Relaxed structures from a DFT study of SiH2N(CH3)2 adsorbed on Ru/Si-terminated CsCl-type RuSi(110)

They can include metastable forms and reference structures, such as a clean host or a free molecule. Learned potentials proposed many of the starting structures, and made any amorphous part.

A slab (C2H8NRu32Si33), relaxed in rev-vdW-DF2 with the first 32 atoms held:
76
Lattice="10.1525 0 0 -3.3842 9.5719 0 0 0 25" pbc="T T F"
Ru 0.846 1.196 6
Si 3.384 1.196 6
Ru 5.922 1.196 6
Si 8.46 1.196 6
Si 0 3.59 6
Ru 2.538 3.59 6
Si 5.076 3.59 6
Ru 7.614 3.59 6
Ru -0.846 5.982 6
Si 1.692 5.982 6
Ru 4.23 5.982 6
Si 6.768 5.982 6
Si -1.692 8.375 6
Ru 0.846 8.375 6
Si 3.384 8.375 6
Ru 5.922 8.375 6
Si 0 0 8.072
Ru 2.538 0 8.072
Si 5.076 0 8.072
Ru 7.614 0 8.072
Ru -0.846 2.393 8.072
Si 1.692 2.393 8.072
Ru 4.23 2.393 8.072
Si 6.768 2.393 8.072
Si -1.692 4.786 8.072
Ru 0.846 4.786 8.072
Si 3.384 4.786 8.072
Ru 5.922 4.786 8.072
Ru -2.538 7.179 8.072
Si 0 7.179 8.072
Ru 2.538 7.179 8.072
Si 5.076 7.179 8.072
Ru 0.8 1.206 10.093
Ru 5.926 1.197 10.088
Ru 2.542 3.614 10.075
Ru 7.661 3.562 10.138
Ru -0.826 5.972 10.118
Si 1.708 6.007 10.148
Ru 4.236 5.992 10.086
Ru 0.848 8.383 10.088
Ru 5.917 8.374 10.088
Si 3.362 1.212 10.197
Si 8.444 1.17 10.173
Si 0.033 3.571 10.219
Si 5.074 3.59 10.173
Si 6.756 5.994 10.183
Si -1.689 8.381 10.178
Si 3.383 8.369 10.176
Ru 4.25 2.388 12.129
Ru 5.895 4.784 12.122
Ru -2.55 7.214 12.126
Ru 2.521 7.155 12.116
Ru -0.847 9.569 12.131
Ru 4.217 9.551 12.122
Si 0.023 0.038 12.225
Ru 0.829 4.726 12.205
Si 3.337 4.729 12.248
Si 8.396 4.862 12.194
Si 1.682 9.561 12.245
Ru -0.838 2.384 12.287
Si 6.768 2.396 12.263
Si -0.018 7.147 12.311
Si 5.072 7.169 12.26
Si 1.837 2.348 12.724
H 9.137 2.36 14.003
Si 0.098 3.682 14.181
N 1.507 2.585 14.721
H 0.375 0.799 14.956
H 2.788 4.265 14.956
C 1.197 1.333 15.447
H 3.52 2.692 15.389
C 2.597 3.293 15.43
H -0.544 4.17 15.448
H 2.086 0.682 15.451
H 0.908 1.567 16.485
H 2.309 3.455 16.481

A slab (C2H8NRu32Si33), relaxed in rev-vdW-DF2 with the first 32 atoms held:
76
Lattice="10.1525 0 0 -3.3842 9.5719 0 0 0 25" pbc="T T F"
Ru 0.846 1.196 6
Si 3.384 1.196 6
Ru 5.922 1.196 6
Si 8.46 1.196 6
Si 0 3.59 6
Ru 2.538 3.59 6
Si 5.076 3.59 6
Ru 7.614 3.59 6
Ru -0.846 5.982 6
Si 1.692 5.982 6
Ru 4.23 5.982 6
Si 6.768 5.982 6
Si -1.692 8.375 6
Ru 0.846 8.375 6
Si 3.384 8.375 6
Ru 5.922 8.375 6
Si 0 0 8.072
Ru 2.538 0 8.072
Si 5.076 0 8.072
Ru 7.614 0 8.072
Ru -0.846 2.393 8.072
Si 1.692 2.393 8.072
Ru 4.23 2.393 8.072
Si 6.768 2.393 8.072
Si -1.692 4.786 8.072
Ru 0.846 4.786 8.072
Si 3.384 4.786 8.072
Ru 5.922 4.786 8.072
Ru -2.538 7.179 8.072
Si 0 7.179 8.072
Ru 2.538 7.179 8.072
Si 5.076 7.179 8.072
Ru 0.833 1.209 10.114
Ru 5.959 1.171 10.124
Ru 2.537 3.59 10.087
Ru 7.634 3.582 10.115
Ru -0.847 5.984 10.086
Ru 4.227 5.988 10.088
Ru 0.851 8.377 10.086
Ru 5.885 8.4 10.125
Si 3.386 1.198 10.178
Si 8.47 1.202 10.218
Si 0.016 3.615 10.156
Si 5.064 3.6 10.181
Si 1.688 5.979 10.177
Si 6.769 5.986 10.181
Si 3.366 8.349 10.182
Si -1.683 8.368 10.181
Ru 4.211 2.391 12.121
Ru 0.83 4.769 12.119
Ru 5.908 4.817 12.125
Ru 2.518 7.157 12.125
Ru 7.62 7.159 12.126
Ru -0.815 9.57 12.122
Ru 9.284 2.353 12.228
Si 6.711 2.456 12.178
Si -3.321 9.543 12.199
Si 5.092 0.009 12.27
Si 1.673 2.379 12.298
Si 3.38 4.772 12.279
Si 8.443 4.75 12.319
Si -0.016 7.171 12.268
Si 5.076 7.19 12.28
Ru 4.233 9.558 12.269
H 7.498 0.018 13.966
Si 8.446 1.522 14.304
H 1.105 0.829 14.78
H 7.263 2.148 14.982
H -2.801 8.919 15.627
C 0.553 0.454 15.653
N 9.347 0.965 15.669
H 1.09 0.787 16.559
C 8.655 0.668 16.918
H 7.652 1.114 16.921
H 5.164 9.148 17.067
H 9.221 1.073 17.774

A slab (C2H8NRu32Si33), relaxed in rev-vdW-DF2 with the first 32 atoms held:
76
Lattice="10.1525 0 0 -3.3842 9.5719 0 0 0 25" pbc="T T F"
Ru 0.846 1.196 6
Si 3.384 1.196 6
Ru 5.922 1.196 6
Si 8.46 1.196 6
Si 0 3.59 6
Ru 2.538 3.59 6
Si 5.076 3.59 6
Ru 7.614 3.59 6
Ru -0.846 5.982 6
Si 1.692 5.982 6
Ru 4.23 5.982 6
Si 6.768 5.982 6
Si -1.692 8.375 6
Ru 0.846 8.375 6
Si 3.384 8.375 6
Ru 5.922 8.375 6
Si 0 0 8.072
Ru 2.538 0 8.072
Si 5.076 0 8.072
Ru 7.614 0 8.072
Ru -0.846 2.393 8.072
Si 1.692 2.393 8.072
Ru 4.23 2.393 8.072
Si 6.768 2.393 8.072
Si -1.692 4.786 8.072
Ru 0.846 4.786 8.072
Si 3.384 4.786 8.072
Ru 5.922 4.786 8.072
Ru -2.538 7.179 8.072
Si 0 7.179 8.072
Ru 2.538 7.179 8.072
Si 5.076 7.179 8.072
Ru 0.809 1.221 10.124
Ru 5.94 1.182 10.11
Ru 2.531 3.587 10.088
Ru 7.65 3.562 10.124
Ru -0.846 5.975 10.088
Ru 4.232 5.979 10.086
Ru 0.842 8.376 10.086
Ru 5.903 8.388 10.11
Si 3.386 1.194 10.18
Si 8.47 1.21 10.23
Si 0.009 3.602 10.213
Si 5.07 3.595 10.183
Si 1.694 5.986 10.171
Si 6.765 5.984 10.18
Si -1.685 8.371 10.183
Si 3.366 8.35 10.156
Ru 2.549 0.009 12.124
Ru 4.208 2.397 12.122
Ru 0.872 4.822 12.129
Ru 5.927 4.799 12.125
Ru -2.527 7.16 12.122
Ru 2.547 7.191 12.112
Ru 7.628 0.019 12.216
Si 1.694 2.411 12.229
Si 6.707 2.395 12.204
Si -1.675 4.793 12.229
Si -3.362 9.514 12.204
Si 5.089 0.019 12.3
Ru 9.306 2.392 12.282
Si 3.409 4.799 12.28
Si 0.004 7.206 12.28
Si 5.09 7.197 12.301
Si 8.035 0.598 14.503
N 9.115 2.122 14.552
H 0.768 1.01 14.812
H 7.467 3.458 14.812
H 0.897 2.756 15.164
H -1.081 4.158 15.165
H 6.86 1.012 15.344
C 0.247 1.871 15.251
C 8.452 3.251 15.251
H 5.43 9.199 15.346
H 0.062 1.665 16.32
H 8.319 3.009 16.321

A slab (C2H8NRu32Si33), relaxed in rev-vdW-DF2 with the first 32 atoms held:
76
Lattice="10.1525 0 0 -3.3842 9.5719 0 0 0 25" pbc="T T F"
Ru 0.846 1.196 6
Si 3.384 1.196 6
Ru 5.922 1.196 6
Si 8.46 1.196 6
Si 0 3.59 6
Ru 2.538 3.59 6
Si 5.076 3.59 6
Ru 7.614 3.59 6
Ru -0.846 5.982 6
Si 1.692 5.982 6
Ru 4.23 5.982 6
Si 6.768 5.982 6
Si -1.692 8.375 6
Ru 0.846 8.375 6
Si 3.384 8.375 6
Ru 5.922 8.375 6
Si 0 0 8.072
Ru 2.538 0 8.072
Si 5.076 0 8.072
Ru 7.614 0 8.072
Ru -0.846 2.393 8.072
Si 1.692 2.393 8.072
Ru 4.23 2.393 8.072
Si 6.768 2.393 8.072
Si -1.692 4.786 8.072
Ru 0.846 4.786 8.072
Si 3.384 4.786 8.072
Ru 5.922 4.786 8.072
Ru -2.538 7.179 8.072
Si 0 7.179 8.072
Ru 2.538 7.179 8.072
Si 5.076 7.179 8.072
Ru 0.85 1.196 10.086
Ru 5.942 1.184 10.11
Ru 2.538 3.597 10.088
Ru 7.612 3.593 10.086
Ru -0.838 5.985 10.087
Ru 4.195 6.01 10.124
Ru 0.884 8.351 10.124
Ru 5.904 8.39 10.111
Si 3.377 1.2 10.183
Si 8.478 1.222 10.156
Si -0.002 3.586 10.17
Si 5.079 3.588 10.18
Si 1.684 5.971 10.212
Si 6.775 5.977 10.183
Si -1.694 8.378 10.18
Si 3.375 8.362 10.23
Ru 4.219 2.413 12.122
Ru 9.299 2.381 12.112
Ru 0.821 4.75 12.129
Ru 5.918 4.772 12.124
Ru -2.516 7.175 12.121
Ru -0.856 9.563 12.124
Si 5.054 0.059 12.204
Si 3.367 4.779 12.229
Si -0.001 7.161 12.229
Si 5.139 7.177 12.203
Ru 4.217 9.554 12.217
Si 1.689 2.366 12.279
Si 6.756 2.375 12.301
Si 8.437 4.774 12.279
Ru 2.54 7.18 12.282
Si 6.756 9.553 12.3
N 2.729 7.454 14.55
Si 3.826 8.964 14.502
H 4.358 6.096 14.812
H 0.94 8.593 14.807
H 2.743 5.418 15.164
C 3.375 6.316 15.249
H 0.782 6.849 15.154
C 1.446 7.723 15.244
H 5.004 8.527 15.329
H 6.453 0.366 15.362
H 3.512 6.558 16.319
H 1.631 7.924 16.315

A slab (C2H8NRu32Si33), relaxed in rev-vdW-DF2 with the first 32 atoms held:
76
Lattice="10.1525 0 0 -3.3842 9.5719 0 0 0 25" pbc="T T F"
Ru 0.846 1.196 6
Si 3.384 1.196 6
Ru 5.922 1.196 6
Si 8.46 1.196 6
Si 0 3.59 6
Ru 2.538 3.59 6
Si 5.076 3.59 6
Ru 7.614 3.59 6
Ru -0.846 5.982 6
Si 1.692 5.982 6
Ru 4.23 5.982 6
Si 6.768 5.982 6
Si -1.692 8.375 6
Ru 0.846 8.375 6
Si 3.384 8.375 6
Ru 5.922 8.375 6
Si 0 0 8.072
Ru 2.538 0 8.072
Si 5.076 0 8.072
Ru 7.614 0 8.072
Ru -0.846 2.393 8.072
Si 1.692 2.393 8.072
Ru 4.23 2.393 8.072
Si 6.768 2.393 8.072
Si -1.692 4.786 8.072
Ru 0.846 4.786 8.072
Si 3.384 4.786 8.072
Ru 5.922 4.786 8.072
Ru -2.538 7.179 8.072
Si 0 7.179 8.072
Ru 2.538 7.179 8.072
Si 5.076 7.179 8.072
Ru 0.858 1.192 10.109
Si 3.404 1.226 10.142
Ru 5.924 1.196 10.084
Ru 2.54 3.591 10.081
Ru 7.612 3.598 10.09
Ru -0.893 6.013 10.135
Ru 4.232 5.99 10.093
Ru 5.973 8.339 10.139
Ru 0.839 8.383 10.11
Si 8.447 1.208 10.18
Si 0.001 3.589 10.176
Si 5.073 3.587 10.178
Si 1.705 5.975 10.181
Si 6.75 5.958 10.184
Si -1.679 8.387 10.206
Si 3.385 8.378 10.182
Ru 4.214 2.368 12.113
Ru 9.291 2.42 12.125
Ru 0.85 4.758 12.114
Ru 5.901 4.769 12.127
Ru 2.556 7.179 12.133
Ru 4.214 9.569 12.12
Si 10.096 0.069 12.174
Si 0.063 7.148 12.173
Ru -0.862 9.553 12.195
Si 1.675 2.365 12.331
Si 6.76 2.378 12.283
Si 3.365 4.77 12.273
Si 8.455 4.782 12.272
Ru -2.518 7.172 12.322
Si 5.08 7.181 12.266
Si 1.684 9.563 12.319
H 7.523 7.092 14.034
Si -1.766 8.6 14.236
H -0.279 6.131 14.922
H -2.781 9.414 14.982
H 1.157 7.172 15.136
C 0.145 6.94 15.533
N -0.724 8.098 15.536
H 0.697 9.528 16.216
H 2.368 0.393 16.474
C -0.303 9.128 16.476
H 0.266 6.565 16.564
H -0.252 8.713 17.497
